Relaxed structures: BN on BiTeI

In the stack, the two sheets are strained by up to about 3% to share a cell.

The stack (B21Bi7I7N21Te7), relaxed in r2SCAN+rVV10:
63
Lattice="11.4931 0 0 -5.7465 9.9533 0 0 0 21.363" pbc="T T F"
Te 2.463 0.474 6.995
Te 9.851 1.896 6.995
Te 5.746 3.318 6.995
Te 1.642 4.74 6.995
Te -2.463 6.161 6.996
Te 4.926 7.583 6.995
Te 0.821 9.006 6.995
Bi 0 0.001 8.71
Bi 7.389 1.422 8.711
Bi 3.284 2.843 8.711
Bi -0.822 4.265 8.711
Bi 6.567 5.688 8.711
Bi 2.463 7.109 8.711
Bi -1.642 8.532 8.711
I 4.926 0.948 10.792
I 0.82 2.368 10.792
I 8.21 3.792 10.792
I 4.104 5.214 10.792
I 0 6.636 10.792
I -4.105 8.058 10.791
I 3.284 9.48 10.792
B 0.31 0.17 14.358
N 4.141 0.17 14.369
N 1.678 0.644 14.358
B 9.341 0.644 14.364
B 6.877 1.118 14.359
N 10.709 1.118 14.36
B 4.415 1.592 14.362
N 8.246 1.592 14.36
B 1.952 2.066 14.362
N 5.783 2.066 14.364
B -0.511 2.54 14.363
N 3.32 2.54 14.358
N 0.857 3.014 14.375
B 8.519 3.014 14.363
N -1.605 3.488 14.362
B 6.057 3.488 14.366
B 3.594 3.962 14.361
N 7.424 3.962 14.373
B 1.131 4.436 14.365
N 4.962 4.435 14.368
B -1.332 4.91 14.36
N 2.499 4.91 14.36
N 0.036 5.384 14.367
B 7.698 5.384 14.361
N -2.426 5.858 14.356
B 5.236 5.857 14.362
B 2.773 6.331 14.359
N 6.604 6.332 14.361
B 0.31 6.806 14.363
N 4.141 6.806 14.361
B -2.152 7.28 14.363
N 1.678 7.279 14.361
N -0.784 7.754 14.366
B 6.877 7.753 14.363
N -3.247 8.227 14.372
B 4.415 8.228 14.364
B 1.952 8.701 14.363
N 5.783 8.702 14.361
B -0.511 9.175 14.362
N 3.32 9.175 14.378
B -2.974 9.649 14.364
N 0.857 9.649 14.358
